Relaxed surfaces of Mg2MoO5 (C2/m)

Miller indices refer to the conventional cell with roughly a = 9.7 Å, b = 6.3 Å, c = 7.9 Å, beta = 120.1°. A slab's termination, or an adsorbate's site, needn't be the most stable one. Unless it was free, the lattice is the bulk crystal's, which may come from another functional.

A (001) slab (8 Mg, 4 Mo and 20 O atoms), relaxed in r2SCAN:
32
Lattice="5.9082 0 0 -2.3376 5.4261 0 0 0 29.0504" pbc="T T F"
O 5.554 0.233 7.406
Mo 5.058 0.559 8.985
O -0.837 2.342 9.277
O 1.088 5.269 9.277
Mg 0.766 3.384 9.784
O -2.017 5.215 10.103
O 2.194 2.444 10.641
Mg 2.214 0.476 11.007
Mg 4.009 3.205 11.007
O -0.091 3.948 11.456
O 4.153 1.155 11.974
Mg 1.299 3.033 12.444
O 1.037 1.051 12.742
O 3.016 4.058 12.742
Mo 5.329 0.381 13.056
O 0.679 3.441 14.346
O 4.87 0.683 14.704
Mo 0.221 3.743 15.994
O 2.533 0.066 16.308
O 4.512 3.073 16.308
Mg 4.25 1.091 16.607
O 1.397 2.969 17.077
O 5.641 0.176 17.595
Mg 1.541 0.919 18.044
Mg 3.336 3.647 18.044
O 3.356 1.68 18.41
O -0.679 4.335 18.947
Mg 4.784 0.74 19.267
O 0.479 1.782 19.773
O 2.124 4.281 19.773
Mo 0.491 3.565 20.065
O -0.004 3.891 21.644

A (101) slab (20 Mg, 10 Mo and 50 O atoms), relaxed in r2SCAN:
80
Lattice="6.4956 0 0 0 15.6044 0 0 0 28.1958" pbc="T T F"
O 3.248 1.16 7.35
Mo 3.248 1.032 9.035
O 1.47 9.534 9.535
O 5.026 9.534 9.535
O 3.248 12.245 9.501
O 3.248 14.899 9.454
O 0 5.662 9.561
O 1.749 1.783 9.712
O 4.746 1.783 9.712
Mg 0 0.857 9.81
Mg 3.248 10.383 9.785
Mg 1.655 13.344 9.759
Mg 4.841 13.344 9.759
O 0 14.541 9.781
O 0 11.947 9.948
Mo 0 10.182 10.257
Mo 0 5.468 11.238
O 0 3.71 11.598
O 0 1.035 11.763
O 3.248 10.166 11.783
O 1.795 13.801 11.823
O 4.701 13.801 11.823
Mg 1.613 2.235 11.865
Mg 4.883 2.235 11.865
O 1.501 6.194 11.931
O 4.994 6.194 11.931
Mg 0 14.716 11.911
O 3.248 3.37 12.043
O 0 9.903 11.993
Mg 3.248 5.274 12.053
O 3.248 0.68 12.191
Mo 3.248 14.548 12.533
Mo 3.248 9.897 13.493
O 3.248 8.147 13.815
O 0 14.536 13.945
O 1.45 2.604 13.987
O 5.045 2.604 13.987
O 3.248 5.46 14.005
Mg 0 9.717 14.015
Mg 1.624 6.619 14.098
Mg 4.872 6.619 14.098
Mg 3.248 3.52 14.181
O 0 7.778 14.191
O 1.797 10.634 14.209
O 4.698 10.634 14.209
O 3.248 14.307 14.251
O 0 5.091 14.381
Mo 0 3.34 14.703
Mo 0 14.294 15.663
O 0 12.557 16.004
Mg 0 7.963 16.143
O 3.248 3.335 16.203
O 0 9.867 16.153
O 1.747 7.043 16.265
O 4.749 7.043 16.265
Mg 1.635 11.002 16.331
Mg 4.86 11.002 16.331
Mg 3.248 14.126 16.285
O 0 3.072 16.412
O 3.248 12.202 16.433
O 1.453 15.042 16.372
O 5.043 15.042 16.372
O 3.248 9.527 16.598
Mo 3.248 7.77 16.958
Mo 3.248 3.056 17.939
O 3.248 1.291 18.248
Mg 0 2.854 18.411
Mg 3.248 12.38 18.386
O 3.248 14.301 18.414
Mg 1.593 15.498 18.437
Mg 4.903 15.498 18.437
O 1.499 11.455 18.484
O 4.997 11.455 18.484
O 3.248 7.576 18.634
O 0 0.993 18.694
O 1.778 3.704 18.661
O 4.718 3.704 18.661
O 0 13.943 18.742
Mo 0 12.205 19.16
O 0 12.078 20.845
